Relaxed structures: amorphous SiO2/HfO2 with an oxide layer of 50% Ba and 50% Na

Each slab has the added oxide between SiO2 below and HfO2 above. Learned potentials melted, quenched and relaxed it. DFT then relaxed only its middle, for up to 12 steps.

A slab (Ba4Hf24Na4O102Si24), relaxed in r2SCAN:
158
Lattice="10.5 0 0 0 10.5 0 0 0 29" pbc="T T F"
O 8.595 2.858 5.264
O 0.786 3.398 5.44
O 10.207 0.818 5.528
O 5.875 2.416 5.585
O 2.65 5.409 5.602
O 3.262 2.797 5.739
O 3.583 8.041 5.812
O 1.741 9.798 5.804
Si 10.053 2.413 5.866
O 4.184 0.282 6.024
Si 2.167 3.931 6.143
Si 7.246 3.088 6.165
O 9.866 8.601 6.222
Si 4.482 1.883 6.269
Si 0.245 10.005 6.338
O 7.181 4.684 6.448
O 5.073 6.066 6.376
Si 3.532 6.531 6.416
O 7.477 7.368 6.414
Si 3.209 9.513 6.4
Si 6.567 6.095 6.951
Si 8.673 8.107 7.246
O 10.048 2.59 7.476
O 7.49 2.323 7.574
O 2.063 4.099 7.778
O 4.572 2.184 7.859
O 2.935 6.519 7.937
O 0.291 10.341 7.928
O 3.147 9.309 8.002
O 8.343 9.506 8.041
Si 8.811 2.454 8.496
O 8.938 7.068 8.515
O 6.499 6.269 8.572
Si 2.335 5.307 8.848
Si 9.527 10.202 8.938
O 8.954 1.124 9.413
Si 4.341 1.798 9.389
O 8.921 3.679 9.489
O 4.626 0.203 9.563
Si 7.707 6.711 9.558
Si 3.473 9.568 9.55
O 2.742 2.089 9.708
O 1.03 5.847 9.652
O 3.439 4.904 9.968
O 9.95 9.374 10.235
O 2.165 10.156 10.333
O 3.947 8.295 10.407
O 7.316 7.918 10.546
O 5.194 2.477 10.585
O 7.999 5.616 10.674
Si 2.206 1.166 10.926
Si 8.736 4.227 10.997
Si 0.712 5.911 11.245
O 0.771 1.563 11.576
O 10.212 4.697 11.624
Si 3.561 5.196 11.562
O 0.055 7.315 11.723
Si 10.057 8.854 11.738
O 4.643 6.352 11.921
Si 4.364 8.005 11.961
O 3.343 1.285 12.09
O 8.063 3.329 12.079
O 2.082 5.673 12.074
Si 4.6 2.369 12.152
Si 7.253 7.97 12.2
O 3.96 3.877 12.382
O 5.803 8.728 12.359
Na 7.502 1.189 12.543
O 8.588 8.962 12.472
O 0.544 9.732 12.689
Si 0.435 0.854 13.025
O 3.409 8.277 13.178
O 5.611 2.032 13.286
O 7.328 6.874 13.351
Na 9.744 3.43 13.515
Na 6.523 4.169 13.545
O 9.482 1.083 13.678
O 1.375 1.462 14.194
Na 2.808 10.072 14.265
Ba 5.031 7.132 14.941
Ba 9.333 8.291 15.191
O 4.631 4.434 15.535
Hf 10.253 1.104 15.712
O 10.171 3.17 15.726
O 7.512 3.55 15.67
O 0.832 9.889 15.681
Ba 2.304 3.385 16.199
O 8.621 0.169 16.272
O 3.497 9.333 16.342
O 8.364 6.359 16.518
Hf 5.786 3.463 16.712
Hf 8.941 4.405 16.743
O 6.562 8.823 16.914
O 6.058 1.478 17.471
O 0.55 4.926 17.484
Hf 1.778 9.664 17.496
O 0.749 1.135 17.589
O 5.12 7.058 17.734
O 0.331 8.246 17.678
O 6.764 4.838 17.826
Hf 7.445 10.45 17.874
Hf 7.146 7.092 18.015
Hf 4.556 9.042 17.99
O 4.209 3.224 18.139
O 3.366 0.419 18.466
O 8.989 3.613 18.669
O 2.905 8.31 18.692
O 8.254 8.642 18.812
O 8.615 0.929 19.116
Hf 4.822 1.544 19.16
Hf 0.105 4.788 19.343
O 8.956 6.122 19.279
O 5.832 10.179 19.334
Hf 10.441 1.243 19.447
Ba 3.682 5.876 19.407
Hf 10.077 8.024 19.433
Hf 7.432 4.551 19.676
O 0.617 9.892 19.858
O 0.895 3.002 19.973
O 6.272 2.973 20.02
O 6.426 6.3 19.95
O 0.965 6.485 20.005
O 4.824 1.199 21.623
O 10.075 1.205 21.617
O 4.82 4.702 21.62
O 10.069 4.704 21.618
O 4.823 8.202 21.623
O 10.072 8.196 21.62
O 2.1 1.197 21.819
O 7.352 1.199 21.809
O 2.098 4.699 21.823
O 7.348 4.699 21.811
O 2.1 8.193 21.822
O 7.349 8.199 21.811
Hf 0.985 2.948 22.104
Hf 6.234 2.948 22.101
Hf 0.983 6.446 22.11
Hf 6.233 6.449 22.1
Hf 0.987 9.946 22.104
Hf 6.233 9.949 22.105
Hf 3.571 1.196 23.208
Hf 8.821 1.199 23.2
Hf 3.572 4.696 23.209
Hf 8.818 4.698 23.202
Hf 3.571 8.195 23.21
Hf 8.819 8.197 23.202
O 2.423 2.947 23.635
O 4.864 2.948 23.574
O 7.671 2.948 23.628
O 10.112 2.951 23.573
O 2.424 6.446 23.641
O 4.867 6.449 23.577
O 7.672 6.449 23.626
O 10.113 6.448 23.582
O 2.422 9.945 23.633
O 7.672 9.949 23.628
O 4.865 9.951 23.58
O 10.113 9.951 23.571

A slab (Ba4Hf24Na4O102Si24), relaxed in r2SCAN:
158
Lattice="10.5 0 0 0 10.5 0 0 0 29" pbc="T T F"
O 2.804 2.815 5.343
O 8.186 3.61 5.324
O 5.684 2.677 5.49
O 4.209 0.537 5.554
O 9.304 6.249 5.581
O 7.726 0.898 5.708
O 0.268 4.088 5.664
O 0.856 7.983 5.766
Si 4.201 2.12 5.916
Si 7.235 2.443 5.999
Si 9.264 4.665 5.997
O 8.827 8.846 6.007
O 6.186 9.282 5.987
O 3.549 8.567 6.074
Si 1.425 3.113 6.235
Si 9.853 7.605 6.317
Si 4.667 9.713 6.375
Si 7.643 9.903 6.4
O 0.707 1.694 6.628
Si 2.077 8.446 6.749
O 1.689 9.894 7.354
O 4.124 2.274 7.522
O 7.365 2.613 7.621
O 1.978 3.761 7.62
O 8.797 4.752 7.552
Si 0.971 0.713 7.911
O 10.065 7.369 7.943
O 2.145 7.383 7.982
O 4.688 10.034 7.963
O 7.71 10.076 8.01
Si 2.926 2.761 8.489
Si 7.881 3.848 8.539
O 10.11 0.345 8.674
O 1.993 1.491 8.919
Si 0.854 7.152 8.946
Si 8.758 10.107 9.234
O 6.409 4.037 9.324
Si 4.758 10.458 9.526
O 5.3 1.486 9.746
O 3.704 3.538 9.685
O 8.872 3.437 9.771
O 0.844 5.832 9.85
Si 5.288 3.081 10.048
O 1.191 8.44 9.973
O 8.988 8.664 9.975
O 3.235 10.255 10.028
Na 3.368 5.895 10.242
O 8.091 0.565 10.329
O 5.388 6.773 10.335
O 5.625 9.458 10.438
Si 2.326 9.223 10.865
Si 5.094 8.066 11.13
Si 9.06 3.418 11.386
O 3.412 8.113 11.389
Si 0.642 5.781 11.531
O 5.276 3.325 11.647
Si 9.102 8.191 11.55
O 10.312 4.379 11.764
Si 8.339 0.53 11.926
O 10.347 7.172 11.886
O 7.866 7.254 11.961
O 9.284 1.924 12.068
O 1.635 10.055 12.073
O 7.781 4.008 12.158
O 2.062 5.678 12.221
O 9.148 9.64 12.329
Na 2.708 3.502 12.463
Si 6.259 4.043 12.749
O 5.653 8.137 12.737
O 7.007 0.612 12.77
O 5.801 5.598 12.807
Si 6.749 6.918 13.105
O 3.928 10.099 13.249
Si 2.391 0.074 13.479
O 2.401 1.692 13.753
O 6.188 3.385 14.182
Ba 3.182 7.517 14.151
Hf 5.725 10.307 14.217
O 7.276 6.767 14.569
O 1.746 9.743 14.704
Ba 8.672 2.629 14.846
O 7.142 0.627 15.442
O 4.643 0.994 15.434
O 5.364 8.717 15.409
Hf 3 2.251 15.675
O 2.716 4.182 15.695
O 9.992 4.603 15.777
Na 8.766 6.411 16.063
Ba 5.658 4.855 16.222
O 1.198 2.021 16.365
Ba 0.229 10.085 16.815
Hf 0.915 4.151 16.961
Hf 6.063 1.12 17.069
O 7.354 2.794 17.144
O 4.463 2.638 17.333
Hf 5.602 8.35 17.339
O 4.157 6.866 17.414
O 7.158 9.736 17.52
O 7.004 6.658 17.627
O 4.508 10.051 17.9
O 1.196 5.884 17.993
O 1.863 8.63 18.133
O 10.002 3.3 18.363
O 2.125 3.31 18.657
Hf 2.767 6.811 18.803
O 1.178 0.648 18.954
O 6.605 1.318 19.127
Hf 7.884 3.008 19.077
O 6.038 4.287 19.136
Hf 4.098 3.231 19.208
Hf 2.911 10.043 19.195
Na 10.094 6.718 19.357
Hf 6.795 6.158 19.526
O 6.121 8.198 19.5
Hf 7.338 9.767 19.507
Hf 0.671 2.368 19.664
O 8.473 5.026 19.811
O 3.623 5.132 19.835
O 3.663 1.412 19.93
O 9.114 1.528 19.928
O 8.83 8.534 19.858
O 3.531 8.322 19.974
O 2.23 3.146 21.518
O 7.481 3.155 21.521
O 2.236 6.652 21.517
O 7.484 6.651 21.522
O 2.234 10.158 21.521
O 7.485 10.151 21.522
O 4.759 3.15 21.715
O 10.009 3.152 21.717
O 4.761 6.652 21.718
O 10.011 6.65 21.711
O 4.763 10.152 21.712
O 10.011 10.151 21.719
Hf 3.644 1.4 22.005
Hf 8.897 1.401 22.005
Hf 3.648 4.901 22.001
Hf 8.895 4.901 22.006
Hf 3.649 8.403 22.003
Hf 8.897 8.4 22.006
Hf 0.982 3.15 23.104
Hf 6.23 3.15 23.105
Hf 0.983 6.649 23.1
Hf 6.234 6.65 23.108
Hf 0.983 10.151 23.107
Hf 6.232 10.151 23.105
O 2.276 1.402 23.481
O 5.083 1.4 23.531
O 7.524 1.403 23.476
O 10.334 1.402 23.533
O 2.277 4.9 23.471
O 5.085 4.901 23.53
O 7.526 4.903 23.48
O 10.336 4.904 23.53
O 2.277 8.403 23.473
O 5.086 8.405 23.533
O 7.527 8.401 23.478
O 10.336 8.398 23.531

A slab (Ba4Hf24Na4O102Si24), relaxed in r2SCAN:
158
Lattice="10.5 0 0 0 10.5 0 0 0 29" pbc="T T F"
O 7.322 1.73 5.292
O 6.641 9.567 5.371
O 9.236 10.458 5.4
O 0.609 8.67 5.516
O 7.77 4.581 5.609
O 7.495 7.1 5.558
Si 7.697 0.242 5.844
O 1.306 0.767 5.76
O 10.034 6.24 5.823
O 2.22 6.694 6.017
O 4.83 7.526 5.959
Si 6.352 8.117 6.104
Si 0.179 10.134 6.055
O 3.028 2.708 6.23
Si 7.357 3.101 6.198
Si 8.454 5.959 6.2
O 4.219 4.967 6.32
Si 0.727 7.261 6.317
Si 3.73 6.478 6.584
O 5.844 3.1 6.815
Si 1.938 1.7 6.932
Si 4.263 3.494 6.986
O 8.655 2.882 7.127
O 7.672 0.173 7.478
O 0.671 2.4 7.733
O 6.643 8.289 7.686
O 0.143 10.117 7.685
O 8.443 6.073 7.833
O 0.541 7.594 7.918
O 2.887 0.908 8.019
O 3.634 6.554 8.181
Si 9.725 2.888 8.314
Si 7.491 9.409 8.487
O 3.903 3.24 8.579
Si 0.024 8.908 8.766
O 10.012 4.357 8.949
O 8.921 8.751 8.93
O 4.997 0.342 9.055
Si 3.433 0.002 9.156
Si 8.901 5.462 9.283
O 3.285 8.894 9.27
Na 5.357 5.085 9.429
O 9.411 1.901 9.594
Si 3.265 7.288 9.64
O 7.671 4.503 9.867
O 0.839 9.473 10.001
O 6.999 9.84 10.011
O 1.738 6.894 10.181
Si 5.89 0.472 10.37
O 2.802 0.822 10.407
O 9.588 6.47 10.353
O 6.525 1.953 10.472
Ba 2.367 3.824 10.551
O 4.288 6.694 10.698
Si 7.221 3.351 11.014
Si 9.801 1.891 11.213
Si 0.492 6.72 11.268
Si 0.645 9.686 11.577
O 4.921 0.163 11.725
O 0.613 2.597 11.656
O 9.948 0.292 11.791
O 6.109 4.109 11.835
Si 3.257 0.658 11.939
O 8.502 2.737 11.858
O 0.241 8.185 12.084
O 0.786 5.545 12.255
O 2.052 10.053 12.4
O 3.296 2.009 12.716
Na 5.385 2.414 13
Ba 5.252 6.053 13.223
Na 9.458 4.829 13.424
O 7.679 5.98 14.151
Na 2.239 2.903 14.443
O 6.734 2.797 14.885
O 4.348 4.061 14.868
Ba 0.406 9.774 14.93
Ba 6.541 10.109 15.138
O 6.049 7.708 15.182
Si 7.482 6.96 15.375
O 8.845 1.22 15.549
O 1.962 0.978 15.553
O 9.101 3.998 15.574
O 8.649 8.146 15.583
O 4.729 1.479 15.702
Si 8.183 2.694 15.651
Si 5.248 3.013 15.653
Hf 3.202 0.83 16.969
O 7.63 6.303 16.97
O 5.378 3.492 17.206
O 2.29 9.383 17.165
O 7.759 2.688 17.273
O 2.726 2.922 17.392
O 2.456 6.322 17.372
O 4.838 9.744 17.368
O 10.174 9.8 17.441
O 4.943 6.367 17.525
O 10.15 6.353 17.465
O 7.646 9.929 17.454
O 10.274 2.788 17.63
Hf 9.106 4.593 17.629
Hf 8.916 8.11 17.669
Hf 3.67 4.684 17.804
Hf 3.684 8.018 17.847
Hf 9.021 1.022 17.852
O 2.235 0.932 18.839
Hf 1.266 2.774 18.946
Hf 6.377 6.296 18.9
Hf 1.121 9.724 18.937
Hf 6.217 9.929 18.917
Hf 6.358 2.811 18.958
O 7.562 4.609 18.975
Hf 1.086 6.317 18.954
O 7.477 7.992 19.045
O 5.065 1.188 19.291
O 7.574 1.157 19.256
O 2.276 4.598 19.259
O 2.303 8.034 19.322
O 10.304 0.981 19.441
O 4.992 4.546 19.422
O 10.273 4.625 19.375
O 5.001 8.138 19.419
O 10.237 8.074 19.367
O 0.914 2.83 21.065
O 6.162 2.835 21.058
O 0.916 6.336 21.064
O 6.164 6.332 21.056
O 0.915 9.832 21.068
O 6.164 9.832 21.058
O 3.633 2.833 21.25
O 8.888 2.834 21.258
O 3.638 6.334 21.258
O 8.886 6.336 21.253
O 3.637 9.836 21.251
O 8.889 9.833 21.258
Hf 4.753 1.085 21.537
Hf 10.005 1.084 21.55
Hf 4.75 4.583 21.54
Hf 10.001 4.587 21.543
Hf 4.753 8.085 21.538
Hf 10.005 8.084 21.549
Hf 2.167 2.832 22.648
Hf 7.414 2.833 22.644
Hf 2.167 6.333 22.648
Hf 7.414 6.333 22.643
Hf 2.171 9.833 22.649
Hf 7.417 9.832 22.644
O 0.872 1.085 23.026
O 6.121 1.086 23.011
O 0.869 4.588 23.016
O 6.117 4.584 23.015
O 0.875 8.082 23.023
O 6.121 8.085 23.012
O 3.316 1.084 23.067
O 8.562 1.083 23.071
O 3.311 4.58 23.068
O 8.559 4.586 23.067
O 3.317 8.087 23.067
O 8.563 8.081 23.071

A slab (Ba4Hf24Na4O102Si24), relaxed in r2SCAN:
158
Lattice="10.5 0 0 0 10.5 0 0 0 29" pbc="T T F"
O 2.17 0.05 5.31
O 4.675 0.869 5.335
O 9.89 1.242 5.269
O 7.197 1.579 5.512
O 4.207 8.718 5.671
O 5.341 3.475 5.79
Si 3.661 10.243 5.94
Si 0.76 0.581 5.963
O 4.379 6.017 6.049
Si 5.706 1.906 6.055
O 2.787 3.875 6.152
Si 8.631 1.666 6.262
Si 4.265 4.461 6.504
Si 4.683 7.5 6.662
O 0.191 9.733 6.669
O 0.354 4.46 6.82
O 1.183 1.843 6.888
O 8.65 3.185 6.851
O 6.298 7.531 6.923
Si 1.56 3.396 7.099
O 8.454 5.859 7.226
O 8.646 0.603 7.505
Si 9.352 4.511 7.455
O 3.704 10.429 7.565
O 5.608 1.663 7.672
Si 7.62 7.162 7.811
O 8.622 8.437 7.808
Si 9.533 9.768 7.812
O 3.813 7.754 8.018
O 4.452 4.374 8.128
Si 4.726 0.668 8.595
O 2.054 3.38 8.644
O 9.582 4.357 9.051
O 10.403 10.078 9.113
Si 3.248 4.275 9.301
O 2.602 5.762 9.306
O 7.075 6.842 9.299
O 5.622 10.015 9.32
Si 3.266 7.21 9.424
O 3.835 1.382 9.733
O 2.163 8.183 10.098
O 0.102 6.569 10.298
Si 10.243 4.953 10.45
O 4.55 6.99 10.419
Si 6.153 6.898 10.613
Si 0.096 10.456 10.644
O 3.862 3.934 10.782
Si 5.752 9.825 10.926
O 1.621 0.443 11.007
O 9.44 1.02 11.046
Si 3.203 0.8 11.101
O 0.839 4.032 11.073
Si 0.924 7.701 11.112
O 6.42 8.381 11.316
O 6.823 0.414 11.414
O 7.558 2.957 11.385
O 10.39 9.012 11.37
O 6.472 5.592 11.499
O 4.215 10.036 11.523
O 9.016 5.106 11.55
Si 8.023 1.457 11.801
Si 7.614 4.499 11.981
O 3.36 1.85 12.301
Si 3.791 3.447 12.376
Na 8.372 9.083 12.475
O 1.498 7.439 12.559
Na 3.296 6.262 12.939
O 5.238 3.536 13.137
O 8.344 1.169 13.315
O 2.765 4.183 13.317
Ba 0.393 3.028 13.373
Na 2.893 9.13 13.436
O 7.584 4.398 13.592
Si 6.304 3.766 14.412
O 7.79 8.285 14.372
O 5.021 8.976 14.625
O 10.267 0.017 14.766
Ba 0.073 7.557 14.896
O 0.106 5.041 15.031
O 2.897 6.866 15.049
O 6.609 2.347 15.081
Si 6.572 8.785 15.237
Hf 8.499 0.939 15.351
O 5.828 4.898 15.488
O 2.08 1.852 15.639
O 9.216 2.716 15.57
O 2.339 9.414 15.759
Ba 4.601 1.156 15.974
Ba 2.629 4.491 15.983
O 6.92 10.207 15.992
Hf 3.864 8.085 16.119
Hf 1.043 0.367 16.278
Hf 9.54 4.422 16.537
O 6.101 7.793 16.496
O 9.55 0.432 17.163
O 9.752 6.395 17.335
O 0.504 3.535 17.472
O 4.827 3.521 17.533
Hf 5.997 5.209 17.519
O 4.173 6.518 17.564
O 7.76 4.38 17.733
O 4.346 9.644 17.731
O 1.297 10.228 18.311
Hf 6.27 8.689 18.402
O 7.152 6.872 18.714
O 7.739 9.827 18.855
Hf 9.717 10.238 19.034
O 2.482 1.937 19.082
Hf 9.126 6.575 19.174
Hf 4.098 3.083 19.34
Hf 0.9 3.234 19.315
O 2.46 4.658 19.28
Hf 3.082 9.923 19.291
Hf 3.429 6.445 19.435
O 2.393 8.108 19.357
Na 7.669 2.744 19.577
O 5.07 4.991 19.727
O 10.017 8.307 19.701
O 5.094 1.462 19.816
O 10.209 1.565 19.801
O 10.169 4.894 19.817
O 4.944 8.34 19.854
O 8.952 3.146 21.449
O 8.942 10.157 21.448
O 3.701 3.152 21.453
O 3.694 6.662 21.457
O 8.946 6.656 21.45
O 3.692 10.159 21.454
O 0.979 3.154 21.642
O 6.229 3.154 21.641
O 0.972 6.656 21.649
O 0.97 10.157 21.648
O 6.22 10.155 21.65
O 6.221 6.657 21.651
Hf 5.108 1.406 21.937
Hf 10.358 1.406 21.934
Hf 5.112 4.903 21.938
Hf 10.363 4.902 21.933
Hf 5.105 8.407 21.942
Hf 10.357 8.407 21.934
Hf 2.445 3.154 23.036
Hf 7.696 3.151 23.033
Hf 2.443 6.656 23.039
Hf 7.696 6.654 23.035
Hf 2.441 10.157 23.038
Hf 7.693 10.155 23.035
O 3.736 1.406 23.411
O 8.986 1.401 23.407
O 3.74 4.905 23.407
O 8.991 4.9 23.401
O 3.735 8.411 23.415
O 8.986 8.406 23.405
O 1.294 1.409 23.463
O 6.546 1.407 23.462
O 1.299 4.903 23.462
O 6.551 4.902 23.462
O 1.294 8.406 23.462
O 6.546 8.405 23.465

A slab (Ba4Hf24Na4O102Si24), relaxed in r2SCAN:
158
Lattice="10.5 0 0 0 10.5 0 0 0 29" pbc="T T F"
O 2.688 8.373 5.297
O 5.634 8.903 5.336
O 8.114 7.74 5.394
O 8.917 5.226 5.629
O 0.233 7.231 5.618
O 9.83 2.774 5.841
O 7.098 3.295 6.045
O 2.514 5.866 5.966
Si 4.132 8.754 5.998
O 1.936 1.716 6.117
Si 9.237 6.753 6.056
Si 1.753 7.309 6.144
Si 7.04 8.724 6.14
O 4.581 2.198 6.306
Si 8.638 3.799 6.342
O 4.945 4.82 6.287
O 7.721 10.191 6.36
O 3.812 10.216 6.606
O 10.269 0.332 6.713
Si 0.407 1.832 6.668
Si 5.612 3.394 6.71
Si 3.354 1.25 6.818
Si 3.883 5.871 6.862
O 4.424 7.41 6.886
Si 8.854 0.055 7.472
O 9.16 6.843 7.679
O 6.888 8.104 7.662
O 1.863 7.658 7.763
O 8.757 3.938 7.969
O 0.353 2.418 8.207
O 8.46 1.379 8.322
O 5.71 3.415 8.315
O 3.043 1.366 8.386
O 3.432 5.638 8.417
Si 8.254 7.881 8.534
O 9.001 9.326 8.517
Si 9.342 2.672 8.8
Si 2.546 6.866 9.041
Na 9.769 5.373 9.533
O 3.471 8.041 9.659
Na 5.867 0.01 9.829
Si 2.429 1.373 9.936
Si 6.107 3.648 9.878
O 8.098 7.258 9.981
O 7.17 4.851 10.074
O 1.605 6.271 10.224
O 9.491 3.166 10.279
O 6.749 2.252 10.41
O 2.391 2.935 10.389
O 1.024 0.69 10.451
O 5.553 6.761 10.465
O 3.785 0.759 10.67
O 4.755 4.091 10.664
Si 7.039 6.289 10.861
Si 4.47 7.865 10.95
Si 3.432 3.594 11.433
O 8.733 0.665 11.455
O 5.214 9.119 11.491
Si 10.415 0.567 11.782
Si 7.434 1.667 11.85
Si 2.134 6.288 11.82
O 3.47 7.14 12.036
Si 4.411 0.921 12.188
O 2.533 4.747 12.19
O 0.136 9.48 12.246
O 6.038 0.825 12.301
O 7.503 6.284 12.354
O 3.944 2.52 12.538
O 0.873 6.887 12.615
Ba 9.551 4.246 12.82
O 0.284 1.582 12.949
O 7.732 2.687 12.985
O 3.454 0.184 13.211
Si 0.6 8.37 13.354
Na 2.189 2.017 13.983
Ba 6.544 8.249 13.965
O 1.994 8.744 14.066
O 9.998 8.175 14.493
Si 3.112 9.82 14.592
O 4.49 9.192 15.047
O 10.063 5.074 15.089
O 2.404 0.411 15.571
Ba 10.165 0.411 15.765
Hf 9.674 6.681 15.992
O 7.829 7.633 16.032
Na 4.785 0.542 16.451
Ba 2.079 4.35 17.044
O 0.715 6.738 17.266
O 0.759 2.101 17.437
O 3.548 2.222 17.633
O 6.199 2.554 17.738
O 8.789 5.892 17.73
O 3.452 6.406 17.725
O 0.926 9.585 17.691
O 8.771 9.861 17.738
O 8.668 2.551 17.826
O 6.258 6.005 17.795
O 6.251 9.697 17.751
O 3.471 9.579 17.868
Hf 7.306 7.851 18.005
Hf 2.183 0.776 18.11
Hf 7.355 4.279 18.24
Hf 2.204 7.933 18.185
Hf 7.382 0.894 18.335
O 0.61 4.381 19.107
Hf 10.149 2.58 19.22
Hf 4.68 2.619 19.292
Hf 4.722 6.039 19.271
Hf 10.091 6.077 19.32
Hf 10.075 9.597 19.312
Hf 4.832 9.583 19.373
O 5.876 7.831 19.474
O 0.722 0.821 19.604
O 5.952 4.29 19.612
O 0.72 7.809 19.605
O 8.648 7.854 19.598
O 5.916 0.86 19.675
O 3.472 4.317 19.685
O 3.391 0.845 19.799
O 8.695 0.84 19.83
O 8.658 4.355 19.792
O 3.4 7.864 19.833
O 4.559 2.594 21.436
O 9.81 2.586 21.438
O 4.565 6.086 21.436
O 9.814 6.089 21.435
O 4.564 9.584 21.439
O 9.813 9.586 21.438
O 2.034 2.587 21.633
O 7.284 2.588 21.632
O 2.04 6.089 21.627
O 7.289 6.089 21.635
O 2.037 9.588 21.633
O 7.287 9.586 21.629
Hf 3.15 0.838 21.922
Hf 8.401 0.838 21.922
Hf 3.153 4.338 21.92
Hf 8.401 4.338 21.921
Hf 3.156 7.839 21.922
Hf 8.406 7.838 21.923
Hf 0.564 2.586 23.022
Hf 5.813 2.588 23.019
Hf 0.571 6.087 23.017
Hf 5.818 6.087 23.021
Hf 0.568 9.585 23.021
Hf 5.821 9.586 23.02
O 1.714 0.836 23.449
O 4.524 0.843 23.391
O 6.964 0.836 23.445
O 9.773 0.838 23.395
O 1.714 4.338 23.443
O 4.521 4.341 23.396
O 6.963 4.336 23.446
O 9.774 4.34 23.392
O 1.721 7.836 23.445
O 4.529 7.837 23.396
O 6.97 7.839 23.447
O 9.78 7.839 23.395

A slab (Ba4Hf24Na4O102Si24), relaxed in r2SCAN:
158
Lattice="10.5 0 0 0 10.5 0 0 0 29" pbc="T T F"
O 8.064 9.692 5.237
O 6.904 7.275 5.478
O 8.141 2.042 5.678
O 1.685 6.778 5.748
O 1.143 9.414 5.742
O 9.667 7.594 5.752
O 4.306 6.373 5.874
Si 8.178 8.204 5.942
O 1.596 1.596 6.056
O 2.412 4.269 6.116
Si 8.206 0.493 6.231
Si 0.683 7.931 6.276
O 10.346 3.455 6.43
Si 2.838 5.842 6.401
Si 5.647 7.048 6.53
Si 0.858 0.258 6.623
O 9.749 0.4 6.746
Si 1.409 3.101 6.689
Si 8.802 3.103 6.755
O 8.108 4.556 6.929
O 6.993 0.261 7.326
O 5.395 8.51 7.26
O 7.948 8.412 7.562
O 6.148 6.028 7.678
O 0.767 7.976 7.906
O 2.857 6.079 7.995
Si 6.639 9.309 7.995
O 1.36 10.481 8.146
O 8.52 2.298 8.151
Si 7.375 5.182 8.247
O 1.627 2.932 8.276
Na 3.991 8.585 8.976
Si 0.899 9.18 8.997
O 6.852 3.969 9.181
O 8.321 6.112 9.177
Si 7.813 2.703 9.538
O 3.581 3.971 9.511
Si 3.081 5.504 9.49
O 6.085 9.586 9.454
Si 2.469 2.788 9.698
O 10.039 9.525 9.78
O 4.322 6.411 9.929
O 6.84 1.544 10.033
O 3.241 1.41 10.077
O 2.087 8.779 10.062
O 1.751 5.659 10.42
O 8.921 3.088 10.618
Si 6.554 0.102 10.673
Si 8.024 6.581 10.727
O 6.569 7.297 10.788
O 1.557 3.199 10.989
O 9.11 7.631 11.236
Si 5.083 6.923 11.265
Si 9.369 9.257 11.284
O 7.864 9.965 11.313
O 4.275 8.31 11.509
O 5.265 0.325 11.593
Si 3.756 1.03 11.643
O 7.9 5.281 11.647
Si 2.705 8.794 11.61
Si 1.287 4.665 11.673
Si 8.776 3.951 12.018
O 2.764 10.314 12.122
O 10.276 4.593 12.232
Na 5.682 3.462 12.411
O 5.057 5.782 12.376
O 1.989 7.742 12.541
O 10.228 9.737 12.482
O 3.795 2.256 12.597
O 2.097 5.173 12.993
O 8.039 3.172 13.148
Si 2.217 6.673 13.782
Si 5.012 5.711 14.07
O 3.752 6.728 14.34
O 4.705 4.213 14.506
O 6.482 6.086 14.572
O 1.14 7.032 14.851
Ba 2.653 2.811 14.957
Ba 0.025 9.611 14.982
Na 9.843 5.95 15.091
Ba 6.172 10.279 15.304
Ba 6.976 3.147 15.613
O 3.91 1.03 15.976
O 8.884 7.885 16.104
O 8.631 0.708 16.176
O 5.879 8.185 16.19
O 8.404 5.005 16.42
Hf 7.105 6.768 16.408
O 2.676 3.087 17.646
Na 4.159 8.003 17.551
O 5.64 5.791 17.664
O 0.199 9.884 17.715
O 5.705 10.48 17.747
O 7.951 2.778 17.893
O 10.429 2.812 17.87
O 5.233 2.888 17.939
O 0.005 6.171 17.911
Hf 3.994 1.06 17.968
Hf 9.582 8.092 17.995
Hf 9.113 1.014 18.076
Hf 9.176 4.459 18.199
O 2.882 6.302 18.172
Hf 3.921 4.556 18.342
O 2.996 9.71 18.269
O 7.972 6.895 18.415
O 8.297 9.492 18.62
Hf 1.349 2.829 19.364
Hf 6.598 2.781 19.448
Hf 1.355 6.136 19.419
Hf 1.43 10.02 19.385
O 2.55 1.263 19.527
Hf 6.462 6.215 19.501
Hf 6.522 9.966 19.457
O 7.74 4.569 19.631
O 7.764 1.124 19.675
O 0.441 8.076 19.749
O 0.041 1.066 19.847
O 2.544 4.447 19.828
O 0.016 4.552 19.903
O 5.61 8.076 19.855
O 5.235 1.108 19.963
O 5.202 4.586 19.964
O 1.231 2.832 21.579
O 6.486 2.829 21.588
O 1.235 6.327 21.579
O 6.486 6.322 21.584
O 1.231 9.825 21.579
O 6.48 9.831 21.586
O 3.956 2.828 21.773
O 9.207 2.832 21.784
O 3.959 6.328 21.781
O 9.207 6.331 21.776
O 3.955 9.831 21.781
O 9.201 9.828 21.771
Hf 5.071 1.08 22.071
Hf 10.316 1.078 22.059
Hf 5.073 4.577 22.067
Hf 10.322 4.582 22.065
Hf 5.069 8.079 22.067
Hf 10.32 8.082 22.061
Hf 2.483 2.827 23.163
Hf 7.734 2.829 23.174
Hf 2.483 6.327 23.167
Hf 7.736 6.328 23.169
Hf 2.48 9.828 23.166
Hf 7.734 9.827 23.168
O 1.184 1.078 23.532
O 6.437 1.082 23.547
O 1.185 4.583 23.542
O 6.437 4.578 23.546
O 1.188 8.08 23.536
O 6.44 8.078 23.538
O 3.625 1.083 23.592
O 8.879 1.074 23.587
O 3.627 4.574 23.587
O 8.881 4.583 23.592
O 3.629 8.077 23.592
O 8.882 8.081 23.589
